Relaxed structures from a DFT study of Er on Ge's site in GeSi3 (P-4m2)

They can include metastable forms and reference structures, such as a clean host or a free molecule. Learned potentials proposed many of the starting structures, and made any amorphous part.

A periodic cell (ErGe11Si36, charge -1), relaxed in r2SCAN:
48
Lattice="-3.8855 -7.7711 -5.4926 3.8855 -7.7711 5.4926 -7.7711 3.8855 5.4926" pbc="T T T"
Er -3.644 -7.096 -4.963
Si -5.898 -5.929 -2.77
Si -1.967 -9.79 -2.73
Si -1.952 -11.73 -1.442
Si -5.844 -7.857 -1.427
Si -1.932 -7.822 -1.429
Si -5.823 -3.954 -1.445
Si -1.952 -3.879 -1.404
Ge -7.803 -3.923 -0.052
Ge -3.881 -7.788 -0.044
Ge -3.903 -3.922 0.007
Ge -0.011 -3.828 0.002
Si -3.859 -9.738 1.326
Si 0.004 -5.808 1.349
Si -7.78 -1.972 1.344
Si 0.028 -9.756 1.369
Si -7.821 -5.863 1.371
Si -3.895 -5.866 1.389
Si -3.886 -1.96 1.377
Si -0.018 -1.939 1.437
Si -0.024 -12.507 2.191
Si -5.79 -9.766 2.652
Si -1.934 -9.778 2.7
Si -5.858 -5.86 2.699
Si -1.936 -5.884 2.715
Si 1.924 -5.899 2.724
Si -5.84 -1.967 2.71
Si 1.952 -9.698 2.765
Si -9.653 -1.952 2.776
Si -1.951 -2.037 2.753
Si -5.855 -11.699 3.971
Si -5.81 -7.829 3.998
Si -1.944 -7.835 4.045
Si -5.845 -3.917 4.042
Si -1.978 -3.963 4.078
Si -5.861 -0.019 4.055
Si 2.087 -7.77 4.151
Ge -7.752 -7.815 5.396
Ge -3.898 -7.8 5.448
Ge 0.03 -7.827 5.4
Ge -7.763 -3.887 5.483
Ge -3.916 -3.938 5.477
Ge -0.005 -3.933 5.458
Ge -3.918 -0.038 5.463
Si -0.028 -5.902 6.816
Si -3.917 -5.876 6.871
Si -3.902 -1.979 6.862
Si -1.943 -5.873 8.176

A periodic cell (ErGe11Si36, charge +1), relaxed in r2SCAN:
48
Lattice="-3.8855 -7.7711 -5.4926 3.8855 -7.7711 5.4926 -7.7711 3.8855 5.4926" pbc="T T T"
Er -3.817 -7.667 -4.62
Si -5.886 -5.796 -2.753
Si -1.978 -7.784 -1.464
Si -1.99 -11.684 -1.434
Si -5.796 -7.785 -1.445
Si -5.839 -3.857 -1.402
Si -1.942 -3.865 -1.419
Ge -7.814 -3.885 -0.052
Ge -3.879 -7.789 -0.022
Ge -3.877 -3.895 -0.03
Si -7.761 -5.838 1.336
Si -7.765 -1.937 1.339
Si -3.896 -1.943 1.335
Si -3.893 -9.725 1.38
Si 0.01 -9.698 1.399
Si 0.015 -5.905 1.397
Si -3.876 -5.832 1.352
Si -0.022 -2.465 1.545
Si -0.009 -12.888 1.715
Si -5.828 -9.747 2.726
Si -1.954 -9.712 2.717
Si -9.697 -5.874 2.705
Si -5.819 -5.828 2.685
Si -1.948 -5.832 2.712
Si -5.825 -1.955 2.685
Si -1.985 -1.989 2.726
Si -9.668 -1.905 2.731
Si -5.781 -7.772 4.004
Si -5.816 -3.892 4.033
Si -5.787 -0.012 4.002
Si -5.955 -11.642 4.13
Si -1.952 -7.769 4.06
Si -1.968 -3.919 4.096
Si 2.079 -7.766 4.197
Ge -7.755 -7.677 5.313
Ge 0.006 -7.765 5.428
Ge -7.758 -3.906 5.429
Ge -7.733 -0.158 5.355
Ge -3.885 -0.023 5.446
Ge -3.891 -7.759 5.463
Ge -3.909 -3.9 5.487
Ge -0.019 -3.885 5.48
Si -3.893 -5.84 6.881
Si -0.044 -5.835 6.858
Si -3.88 -1.951 6.869
Si -1.962 -5.792 8.24
Si -5.807 -1.99 8.241
Si -5.804 -5.789 8.256

A periodic cell (ErGe11Si36, atomic moments summing to 0.5 μB), relaxed in r2SCAN:
48
Lattice="-3.8855 -7.7711 -5.4926 3.8855 -7.7711 5.4926 -7.7711 3.8855 5.4926" pbc="T T T"
Er -3.715 -7.293 -4.872
Si -1.956 -9.775 -2.757
Si -5.909 -5.876 -2.751
Si -1.981 -11.708 -1.447
Si -5.824 -7.834 -1.428
Si -1.94 -7.811 -1.44
Si -5.829 -3.909 -1.427
Si -1.928 -3.865 -1.397
Ge -3.871 -7.786 -0.041
Ge -7.8 -3.91 -0.043
Ge -3.886 -3.913 -0.012
Si -3.868 -9.728 1.337
Si -7.766 -1.954 1.342
Si 0.02 -9.766 1.378
Si -7.797 -5.858 1.359
Si -3.887 -5.858 1.373
Si 0.009 -5.865 1.364
Si -0.024 -2.114 1.438
Si -3.888 -1.959 1.366
Si -0.014 -12.625 2.04
Si -5.799 -9.743 2.664
Si -1.944 -9.748 2.705
Si -1.94 -5.865 2.714
Si -5.843 -5.847 2.697
Si -5.833 -1.962 2.709
Si -1.961 -2.023 2.745
Si 1.956 -9.69 2.77
Si -9.642 -1.932 2.773
Si -5.856 -11.65 4.013
Si -5.8 -7.806 4.004
Si -5.835 -3.911 4.045
Si -5.831 -0.014 4.038
Si -1.952 -7.807 4.054
Si -1.983 -3.944 4.086
Si 2.054 -7.758 4.161
Ge -7.767 -7.814 5.353
Ge 0.01 -7.809 5.422
Ge -3.899 -7.783 5.456
Ge -7.759 -3.913 5.467
Ge -3.916 -3.927 5.486
Ge -0.019 -3.914 5.464
Ge -7.752 -0.047 5.46
Ge -3.902 -0.036 5.457
Si -0.043 -5.871 6.828
Si -3.91 -5.863 6.879
Si -3.897 -1.97 6.865
Si -1.955 -5.836 8.206
Si -5.84 -2.003 8.22

A periodic cell (ErGe11Si36, charge -2, atomic moments summing to 0.4 μB), relaxed in r2SCAN:
48
Lattice="-3.8855 -7.7711 -5.4926 3.8855 -7.7711 5.4926 -7.7711 3.8855 5.4926" pbc="T T T"
Er -3.768 -7.006 -4.848
Si -1.981 -9.786 -2.755
Si -5.867 -5.962 -2.791
Si -1.96 -11.727 -1.458
Si -1.944 -7.819 -1.456
Si -5.805 -3.969 -1.46
Si -5.854 -7.857 -1.435
Si -1.945 -3.875 -1.429
Ge -3.885 -7.796 -0.054
Ge -7.785 -3.937 -0.068
Ge -3.884 -3.917 -0.005
Ge -0.015 -3.845 -0.002
Si -3.864 -9.74 1.33
Si -0.006 -5.828 1.337
Si -7.758 -1.992 1.342
Si 0.03 -9.792 1.366
Si -7.814 -5.869 1.37
Si -3.89 -5.865 1.375
Si -3.869 -1.972 1.385
Si -0.007 -1.905 1.365
Si 0.023 -12.435 2.183
Si -5.789 -9.791 2.678
Si -1.933 -9.779 2.701
Si -5.845 -5.857 2.689
Si -1.94 -5.889 2.714
Si 1.905 -5.914 2.728
Si -5.822 -1.959 2.711
Si -1.916 -2.035 2.734
Si 1.946 -9.687 2.76
Si -9.626 -1.954 2.759
Si -5.795 -7.824 3.977
Si -1.947 -7.838 4.048
Si -5.846 -3.915 4.04
Si -5.92 -11.681 4.074
Si -1.974 -3.962 4.069
Si -5.851 -0.013 4.063
Si 2.078 -7.769 4.158
Ge -7.741 -7.812 5.351
Ge 0.02 -7.826 5.417
Ge -3.899 -7.81 5.453
Ge -7.78 -3.909 5.475
Ge -3.915 -3.942 5.477
Ge -0.004 -3.94 5.463
Ge -3.91 -0.059 5.483
Si -0.035 -5.9 6.849
Si -3.916 -5.878 6.877
Si -3.908 -1.997 6.885
Si -1.958 -5.834 8.216

A periodic cell (ErGe11Si36, charge +1), relaxed in r2SCAN:
48
Lattice="-3.8855 -7.7711 -5.4926 3.8855 -7.7711 5.4926 -7.7711 3.8855 5.4926" pbc="T T T"
Si -5.734 -5.917 -2.822
Si -1.895 -9.7 -2.663
Si -5.742 -3.935 -1.461
Si -1.945 -11.66 -1.39
Si -5.848 -7.759 -1.361
Si -1.934 -7.73 -1.396
Si -1.993 -3.885 -1.444
Ge -3.882 -11.631 0.001
Ge -3.87 -7.731 -0.008
Ge -7.635 -3.86 -0.003
Ge -3.876 -3.874 0.018
Ge -0.053 -3.933 0.042
Ge -7.771 -7.719 0.055
Si 0.039 -13.975 1.187
Si -0.04 -9.8 1.352
Si -3.848 -9.669 1.358
Si -0.037 -5.871 1.432
Si -7.771 -5.774 1.427
Si -3.896 -5.812 1.416
Si -7.731 -1.913 1.408
Si -3.888 -1.92 1.42
Si -0.039 -1.931 1.709
Si -9.728 -1.996 2.649
Si -1.941 -9.733 2.744
Si 1.846 -9.681 2.724
Si -5.764 -9.579 2.689
Si 1.902 -5.758 2.702
Si -5.832 -5.75 2.768
Si -1.974 -5.834 2.778
Si -5.824 -1.87 2.777
Si -2.026 -1.976 2.875
Si -5.66 -11.382 4.13
Si -1.987 -7.783 4.098
Si -5.835 -7.695 4.094
Si 1.776 -7.61 4.088
Si -5.824 -3.82 4.113
Si -5.815 0.083 4.129
Si -1.975 -3.931 4.162
Er -7.723 2.597 4.604
Ge -7.767 -7.956 5.476
Ge -0.089 -7.754 5.517
Ge -3.911 -7.745 5.515
Ge -7.773 -3.909 5.486
Ge -3.907 -3.855 5.548
Si -3.895 -5.797 6.929
Si 0.056 -5.797 6.89
Si -3.882 -1.905 6.921
Si -1.854 -5.732 8.222

A periodic cell (ErGe11Si36, charge +1), relaxed in r2SCAN:
48
Lattice="-3.8855 -7.7711 -5.4926 3.8855 -7.7711 5.4926 -7.7711 3.8855 5.4926" pbc="T T T"
Si -1.968 -9.768 -2.713
Si -1.884 -5.83 -2.661
Si -5.962 -5.871 -2.624
Si -1.943 -11.711 -1.397
Si -5.824 -7.842 -1.366
Si -1.908 -7.819 -1.391
Si -5.828 -3.891 -1.342
Si -1.908 -3.847 -1.347
Ge -3.856 -7.769 -0.007
Ge -3.863 -3.902 0.049
Ge -7.766 -3.949 0.067
Ge 0.027 -3.811 0.057
Si -3.829 -9.717 1.363
Si 0.036 -9.691 1.438
Si -7.804 -5.917 1.438
Si -3.879 -5.862 1.423
Si 0.012 -5.795 1.415
Si -3.864 -1.951 1.419
Si -7.775 -1.95 1.397
Si 0.03 -1.787 1.376
Si -0.075 -13.09 1.886
Si -5.8 -9.77 2.66
Si -1.903 -1.972 2.74
Si -1.927 -9.75 2.755
Si -5.842 -5.915 2.75
Si -1.927 -5.861 2.753
Si 1.939 -5.887 2.763
Si -5.826 -2.03 2.754
Si -5.365 -11.836 3.666
Si -5.787 -7.876 4.092
Si -1.859 -7.808 4.079
Si 2.158 -7.784 4.143
Si -5.827 -3.972 4.088
Si -1.921 -3.916 4.081
Si -5.842 -0.103 4.11
Ge 0.128 -7.834 5.442
Er -7.103 -11.009 5.529
Ge -7.756 -7.752 5.486
Ge -3.827 -7.818 5.461
Ge -7.748 -3.858 5.513
Ge -3.869 -3.934 5.471
Ge 0.009 -3.914 5.506
Ge -3.89 -0.062 5.504
Si -3.909 -5.883 6.85
Si 0.008 -5.896 6.841
Si -3.914 -2.006 6.883
Si -1.947 -6.057 8.126
Si -5.792 -5.824 8.265

A periodic cell (ErGe11Si36, atomic moments summing to 0.5 μB), relaxed in r2SCAN:
48
Lattice="-3.8855 -7.7711 -5.4926 3.8855 -7.7711 5.4926 -7.7711 3.8855 5.4926" pbc="T T T"
Si -1.969 -9.753 -2.699
Si -5.96 -5.911 -2.692
Si -1.88 -5.81 -2.659
Si -1.969 -11.698 -1.399
Si -5.85 -7.845 -1.368
Si -1.936 -7.798 -1.382
Si -5.828 -3.92 -1.403
Si -1.932 -3.842 -1.348
Ge -3.885 -7.772 0.003
Ge 0.005 -7.724 0.025
Ge -7.806 -3.92 -0.004
Ge -3.896 -3.908 0.038
Ge 0.006 -3.787 0.044
Si -3.867 -9.721 1.373
Si 0.018 -9.687 1.408
Si -7.823 -5.864 1.409
Si -3.899 -5.855 1.426
Si -0.002 -5.768 1.396
Si -7.786 -1.951 1.376
Si -3.891 -1.953 1.409
Si -0.017 -1.856 1.455
Si -0.068 -12.7 2.137
Si -5.814 -9.764 2.692
Si -1.94 -9.744 2.74
Si -5.867 -5.863 2.741
Si -5.848 -1.977 2.747
Si 1.947 -9.685 2.788
Si -1.942 -5.855 2.753
Si 1.912 -5.87 2.761
Si -1.955 -1.999 2.779
Si -5.743 -11.766 3.902
Si -5.824 -7.831 4.06
Si -1.934 -7.809 4.081
Si -5.849 -3.919 4.082
Si -1.982 -3.93 4.109
Si -5.854 -0.032 4.087
Si 2.081 -7.758 4.158
Ge 0.048 -7.831 5.428
Ge -7.779 -7.753 5.468
Ge -3.894 -7.789 5.471
Ge -3.92 -3.925 5.509
Ge -0.022 -3.91 5.498
Ge -3.921 -0.038 5.506
Er -7.431 -10.96 5.873
Si -0.026 -5.9 6.816
Si -3.926 -5.874 6.885
Si -3.92 -1.976 6.899
Si -1.937 -5.934 8.156

A periodic cell (ErGe11Si36, atomic moments summing to 0.5 μB), relaxed in r2SCAN:
48
Lattice="-3.8855 -7.7711 -5.4926 3.8855 -7.7711 5.4926 -7.7711 3.8855 5.4926" pbc="T T T"
Si -1.931 -9.775 -2.713
Si -5.917 -5.983 -2.737
Si -5.74 -3.971 -1.477
Si -1.934 -11.72 -1.41
Si -5.821 -7.887 -1.381
Si -1.903 -7.821 -1.394
Si -1.892 -3.865 -1.362
Ge -3.854 -7.806 -0.01
Ge -7.753 -3.95 -0.041
Ge -3.849 -3.943 0.027
Si -3.846 -9.758 1.36
Si 0.053 -9.696 1.388
Si -7.783 -5.883 1.392
Si -3.872 -5.888 1.412
Si 0.028 -5.79 1.382
Si -7.746 -1.988 1.355
Si -3.861 -1.98 1.39
Si 0.018 -1.891 1.448
Si -0.041 -12.669 2.173
Si -5.792 -9.784 2.688
Si -1.908 -9.77 2.709
Si -5.835 -5.888 2.733
Si -1.914 -5.891 2.737
Si -5.812 -2.001 2.732
Si 1.941 -5.893 2.751
Si -9.613 -1.953 2.82
Si -1.925 -2.04 2.765
Si -5.724 -11.77 3.933
Si -5.795 -7.852 4.055
Si -1.911 -7.844 4.064
Si 2.095 -7.778 4.148
Si -1.954 -3.97 4.095
Si -5.814 -3.941 4.07
Si -5.82 -0.056 4.074
Ge 0.063 -7.853 5.417
Ge -7.748 -7.777 5.464
Ge -3.862 -7.818 5.463
Ge -3.888 -3.954 5.5
Ge -7.73 -3.854 5.5
Ge 0.008 -3.942 5.478
Ge -3.891 -0.062 5.496
Ge -7.725 0.075 5.522
Er -7.431 -10.968 5.907
Si -0.011 -5.922 6.809
Si -3.894 -5.898 6.881
Si -3.892 -2.003 6.889
Si -1.916 -5.94 8.168
Si -5.795 -5.82 8.269

A periodic cell (ErGe11Si36, charge -1), relaxed in r2SCAN:
48
Lattice="-3.8855 -7.7711 -5.4926 3.8855 -7.7711 5.4926 -7.7711 3.8855 5.4926" pbc="T T T"
Si -1.963 -9.799 -2.723
Si -5.887 -5.892 -2.721
Si -1.984 -11.754 -1.44
Si -5.839 -7.85 -1.406
Si -1.939 -7.839 -1.417
Si -5.831 -3.934 -1.397
Si -1.969 -3.91 -1.425
Ge -3.879 -7.786 -0.017
Ge -7.791 -3.907 -0.015
Ge -3.891 -3.911 0.019
Ge -0.035 -3.821 -0.008
Er -0.184 -14.851 0.5
Si -0.013 -9.781 1.339
Si -0.028 -5.799 1.334
Si -3.876 -9.734 1.365
Si -3.896 -5.853 1.404
Si -7.804 -5.849 1.397
Si -7.761 -1.968 1.371
Si -3.876 -1.953 1.399
Si 0.001 -1.926 1.428
Si 0.014 -12.498 2.193
Si -5.803 -9.765 2.71
Si -1.938 -9.777 2.723
Si 1.899 -9.768 2.698
Si -1.942 -5.875 2.732
Si 1.887 -5.897 2.689
Si -5.849 -5.843 2.726
Si -5.828 -1.94 2.734
Si -9.655 -2.003 2.758
Si -1.933 -2.029 2.761
Si -5.815 -7.809 4.018
Si 1.952 -7.835 4.004
Si -5.915 -11.627 4.147
Si -1.96 -7.826 4.065
Si -1.98 -3.955 4.094
Si -5.844 -3.896 4.06
Si -5.857 0.003 4.085
Ge -7.776 -7.832 5.378
Ge 0.002 -7.808 5.439
Ge -3.903 -7.792 5.473
Ge -7.775 -3.888 5.484
Ge -3.919 -3.923 5.495
Ge -0.018 -3.92 5.485
Ge -3.913 -0.024 5.491
Si -3.904 -5.859 6.894
Si -0.045 -5.866 6.876
Si -3.897 -1.973 6.886
Si -1.972 -5.803 8.277

A periodic cell (ErGe23Si72, atomic moments summing to 0.5 μB), relaxed in r2SCAN:
96
Lattice="7.7711 0 -10.9852 3.8855 11.6566 -5.4926 7.7711 3.8855 10.9852" pbc="T T T"
Si 9.715 5.831 -13.723
Si 9.726 9.688 -13.712
Si 9.713 7.763 -12.373
Si 13.601 11.613 -12.361
Si 9.705 11.62 -12.35
Ge 7.781 7.786 -10.999
Ge 11.66 7.768 -10.976
Ge 11.657 11.66 -10.967
Er 7.911 0.615 -10.797
Si 11.659 5.835 -9.566
Si 7.766 5.873 -9.567
Si 7.785 9.71 -9.596
Si 11.662 9.715 -9.569
Si 15.552 13.598 -9.567
Si 7.755 2.725 -8.972
Si 9.793 1.924 -8.168
Si 5.82 5.822 -8.228
Si 9.715 5.818 -8.231
Si 9.712 9.713 -8.239
Si 13.606 9.717 -8.229
Si 13.609 13.6 -8.225
Si 5.958 11.592 -7.039
Si 5.8 3.898 -6.856
Si 5.821 7.762 -6.875
Si 9.704 7.775 -6.897
Si 13.597 7.778 -6.886
Si 9.749 11.653 -6.879
Si 13.62 11.661 -6.881
Si 9.74 3.898 -6.846
Ge 3.876 0.017 -5.46
Ge 7.769 3.881 -5.476
Ge 7.771 7.767 -5.487
Ge 11.643 7.787 -5.505
Ge 7.794 11.631 -5.506
Ge 11.685 11.663 -5.48
Ge 15.559 11.664 -5.48
Ge 3.872 3.933 -5.449
Ge 11.68 3.903 -5.446
Ge 3.891 7.832 -5.45
Si 7.776 1.946 -4.066
Si 3.904 1.984 -4.085
Si 7.771 5.833 -4.073
Si 3.887 5.88 -4.063
Si 11.645 5.872 -4.088
Si 7.757 9.707 -4.074
Si 11.656 9.721 -4.082
Si 15.546 9.718 -4.082
Si 11.66 13.609 -4.076
Si 15.555 13.611 -4.076
Si 3.894 9.792 -4.044
Si 1.963 1.926 -2.773
Si 13.573 5.814 -2.76
Si 5.833 1.94 -2.725
Si 5.83 5.83 -2.725
Si 9.713 5.828 -2.734
Si 5.82 9.67 -2.718
Si 9.707 9.708 -2.746
Si 13.603 9.713 -2.742
Si 9.714 13.594 -2.737
Si 13.608 13.603 -2.74
Si 1.969 3.869 -1.414
Si 5.826 3.888 -1.386
Si 9.694 3.888 -1.384
Si 13.568 3.883 -1.437
Si 5.855 7.758 -1.358
Si 9.708 7.773 -1.39
Si 13.567 7.759 -1.411
Si 9.707 11.65 -1.398
Si 13.597 11.661 -1.398
Ge 3.885 3.891 0.012
Ge 7.761 3.893 0.017
Ge 11.649 3.877 -0.015
Ge 7.788 7.766 0.039
Ge 11.648 7.783 0.013
Ge 15.537 7.836 -0.046
Ge 7.773 11.658 0.013
Ge 11.652 11.66 -0.002
Si 3.901 1.934 1.385
Si 7.779 5.83 1.436
Si 11.634 5.826 1.388
Si 7.783 9.724 1.427
Si 11.651 9.73 1.416
Si 11.653 13.599 1.404
Si 13.623 13.533 2.696
Si 9.714 13.596 2.75
Si 5.829 5.825 2.763
Si 9.721 5.829 2.772
Si 13.501 5.81 2.825
Si 9.722 9.726 2.773
Si 5.827 3.885 4.106
Si 9.722 3.887 4.107
Si 9.718 7.783 4.111
Si 9.734 11.675 4.116
Ge 7.776 3.886 5.499
Ge 7.769 7.77 5.499
Si 7.764 5.833 6.904

A periodic cell (ErGe23Si72, charge -1), relaxed in r2SCAN:
96
Lattice="7.7711 0 -10.9852 3.8855 11.6566 -5.4926 7.7711 3.8855 10.9852" pbc="T T T"
Si 9.716 5.83 -13.723
Si 9.744 9.667 -13.719
Si 9.693 7.755 -12.366
Si 9.719 11.612 -12.387
Si 13.617 11.617 -12.37
Ge 7.769 7.78 -10.966
Ge 11.659 7.769 -10.989
Ge 11.662 11.662 -10.981
Er 7.901 0.72 -10.513
Si 7.774 5.814 -9.59
Si 11.663 5.834 -9.576
Si 7.781 9.726 -9.593
Si 11.665 9.711 -9.585
Si 15.574 13.618 -9.555
Si 7.764 3.041 -8.8
Si 5.849 9.701 -8.258
Si 9.783 1.913 -8.203
Si 5.833 5.821 -8.243
Si 9.72 5.813 -8.243
Si 9.719 9.715 -8.247
Si 13.607 9.718 -8.235
Si 13.615 13.601 -8.232
Si 5.831 3.877 -6.901
Si 9.728 3.873 -6.883
Si 5.829 7.769 -6.901
Si 9.714 7.768 -6.911
Si 13.603 7.776 -6.891
Si 5.823 11.629 -6.942
Si 9.738 11.653 -6.896
Si 13.623 11.659 -6.887
Ge 3.9 0.017 -5.488
Ge 3.901 3.934 -5.481
Ge 7.774 3.878 -5.482
Ge 11.669 3.905 -5.464
Ge 3.905 7.814 -5.47
Ge 7.774 7.768 -5.497
Ge 11.649 7.782 -5.505
Ge 7.774 11.636 -5.533
Ge 11.676 11.664 -5.492
Ge 15.564 11.667 -5.483
Si 7.783 1.943 -4.074
Si 3.909 1.98 -4.117
Si 7.776 5.827 -4.082
Si 3.886 5.863 -4.074
Si 11.663 5.856 -4.092
Si 7.761 9.711 -4.089
Si 11.657 9.719 -4.092
Si 15.547 9.716 -4.089
Si 3.898 9.761 -4.07
Si 11.666 13.605 -4.085
Si 15.567 13.613 -4.083
Si 1.992 1.909 -2.776
Si 13.583 5.817 -2.754
Si 5.832 1.941 -2.744
Si 5.833 5.834 -2.735
Si 9.722 5.83 -2.743
Si 5.823 9.672 -2.725
Si 9.71 9.715 -2.749
Si 13.601 9.729 -2.748
Si 13.616 13.612 -2.748
Si 1.978 3.856 -1.439
Si 5.827 3.885 -1.401
Si 9.704 3.885 -1.397
Si 13.662 3.927 -1.354
Si 5.86 7.758 -1.369
Si 9.72 7.773 -1.398
Si 13.577 7.767 -1.437
Si 9.719 11.656 -1.4
Si 13.611 11.672 -1.403
Ge 15.546 7.796 -0.086
Ge 3.888 3.886 0.006
Ge 7.766 3.891 0.005
Ge 11.662 3.882 -0.03
Ge 7.795 7.769 0.032
Ge 11.663 7.777 0.008
Ge 7.789 11.673 0.022
Ge 11.665 11.665 0
Si 3.91 1.919 1.377
Si 7.781 5.825 1.424
Si 11.633 5.813 1.385
Si 7.788 9.724 1.42
Si 11.661 9.725 1.408
Si 11.661 13.602 1.412
Si 5.835 1.945 2.753
Si 5.832 5.828 2.756
Si 9.72 5.838 2.766
Si 13.535 5.79 2.771
Si 9.729 9.733 2.766
Si 9.737 13.643 2.786
Si 5.833 3.888 4.104
Si 9.728 3.892 4.099
Si 9.725 7.787 4.106
Si 9.741 11.683 4.105
Ge 7.781 3.889 5.498
Ge 7.776 7.767 5.499
Si 7.781 5.829 6.909

A periodic cell (ErGe23Si72, charge -1), relaxed in r2SCAN:
96
Lattice="7.7711 0 -10.9852 3.8855 11.6566 -5.4926 7.7711 3.8855 10.9852" pbc="T T T"
Si 9.713 5.837 -13.728
Si 9.75 9.661 -13.734
Si 9.689 7.764 -12.365
Si 9.711 11.61 -12.391
Si 13.602 11.598 -12.39
Ge 7.758 7.797 -10.965
Ge 11.656 7.756 -10.995
Ge 11.657 11.651 -10.992
Er 7.616 0.714 -10.518
Si 7.762 5.815 -9.595
Si 11.656 5.827 -9.58
Si 7.742 9.747 -9.563
Si 11.657 9.705 -9.591
Si 15.544 13.583 -9.591
Si 7.795 3.043 -8.804
Si 9.711 5.799 -8.252
Si 9.706 9.7 -8.262
Si 9.788 1.878 -8.232
Si 5.815 9.746 -8.207
Si 13.6 9.703 -8.245
Si 13.603 13.579 -8.246
Si 9.722 3.848 -6.907
Si 5.817 3.884 -6.891
Si 5.822 7.775 -6.901
Si 9.703 7.76 -6.919
Si 13.603 7.764 -6.897
Si 9.726 11.636 -6.907
Si 13.612 11.646 -6.893
Si 5.752 11.68 -6.836
Ge 3.885 3.915 -5.457
Ge 7.776 3.864 -5.492
Ge 11.657 3.885 -5.478
Ge 3.892 7.8 -5.48
Ge 7.769 7.762 -5.503
Ge 11.642 7.773 -5.522
Ge 7.77 11.629 -5.537
Ge 15.554 11.65 -5.493
Ge 11.662 11.657 -5.507
Si 7.768 1.935 -4.078
Si 3.892 1.953 -4.102
Si 7.772 5.821 -4.091
Si 3.876 5.869 -4.07
Si 11.643 5.85 -4.114
Si 7.758 9.71 -4.092
Si 11.65 9.715 -4.104
Si 15.548 9.706 -4.092
Si 3.911 9.757 -4.082
Si 11.666 13.598 -4.09
Si 15.57 13.6 -4.09
Si 1.969 1.896 -2.766
Si 9.716 5.817 -2.753
Si 13.567 5.8 -2.791
Si 9.708 9.7 -2.761
Si 13.598 9.703 -2.764
Si 9.72 13.589 -2.754
Si 13.617 13.586 -2.76
Si 5.823 1.923 -2.748
Si 5.829 5.81 -2.747
Si 5.82 9.65 -2.737
Si 1.967 3.862 -1.455
Si 13.6 3.854 -1.478
Si 5.817 3.87 -1.404
Si 9.696 3.871 -1.41
Si 5.849 7.738 -1.383
Si 13.568 7.744 -1.445
Si 9.713 7.763 -1.405
Si 9.713 11.645 -1.411
Si 13.607 11.65 -1.409
Ge 11.662 3.859 -0.051
Ge 15.545 7.793 -0.099
Ge 3.875 3.877 -0.004
Ge 7.761 3.877 -0.009
Ge 7.784 7.753 0.015
Ge 11.657 7.769 -0.003
Ge 7.77 11.64 -0.011
Ge 11.66 11.654 -0.014
Si 3.917 1.912 1.37
Si 7.779 5.816 1.412
Si 11.648 5.805 1.371
Si 7.779 9.709 1.41
Si 11.654 9.722 1.4
Si 11.665 13.594 1.404
Si 5.831 5.813 2.746
Si 9.722 5.813 2.749
Si 13.591 9.709 2.738
Si 9.707 13.566 2.715
Si 13.541 5.801 2.78
Si 9.719 9.703 2.752
Si 5.824 3.876 4.093
Si 9.717 3.872 4.089
Si 9.728 7.766 4.098
Si 9.73 11.653 4.095
Ge 7.771 3.877 5.487
Ge 11.652 3.888 5.491
Ge 7.776 7.755 5.488
Si 7.777 5.822 6.898

A periodic cell (ErGe11Si36, charge -1), relaxed in r2SCAN:
48
Lattice="-3.8855 -7.7711 -5.4926 3.8855 -7.7711 5.4926 -7.7711 3.8855 5.4926" pbc="T T T"
Si -2.027 -9.771 -2.708
Si -5.94 -5.804 -2.66
Si -1.997 -5.727 -2.7
Si -1.931 -11.681 -1.37
Si -5.869 -7.785 -1.388
Si -1.967 -7.745 -1.445
Si -5.857 -3.872 -1.366
Si -1.935 -3.86 -1.328
Ge -7.82 -3.85 -0.051
Ge -0.028 -7.755 0.01
Ge -3.889 -7.743 -0.038
Ge -3.902 -3.886 0.038
Ge 0.011 -3.94 0.05
Er -10.823 -3.862 0.599
Si -3.843 -9.677 1.34
Si 0.049 -9.666 1.434
Si 0.031 -5.865 1.447
Si -7.867 -5.813 1.378
Si -3.912 -5.836 1.414
Si -7.87 -1.914 1.377
Si -3.943 -1.933 1.41
Si -0.133 -13.295 1.602
Si -0.191 -2.166 1.567
Si -5.787 -9.65 2.622
Si -1.93 -9.72 2.736
Si -5.888 -5.819 2.733
Si -5.906 -1.94 2.733
Si 1.987 -9.682 2.842
Si 1.989 -5.899 2.841
Si -1.949 -5.849 2.761
Si -2.086 -2.017 2.865
Si -5.726 -11.651 3.756
Si -5.834 -7.778 4.053
Si -1.871 -7.794 4.093
Si -5.863 -3.883 4.082
Si -5.868 0.011 4.068
Si -2.005 -3.947 4.165
Si 2.313 -7.801 4.292
Ge -3.872 -7.769 5.45
Ge 0.155 -7.81 5.428
Ge -7.747 -7.692 5.509
Ge -3.944 -3.928 5.538
Ge -0.009 -3.901 5.51
Ge -3.939 -0.002 5.489
Si 0.01 -5.892 6.839
Si -3.929 -5.878 6.899
Si -3.917 -1.941 6.884
Si -1.924 -5.891 8.127
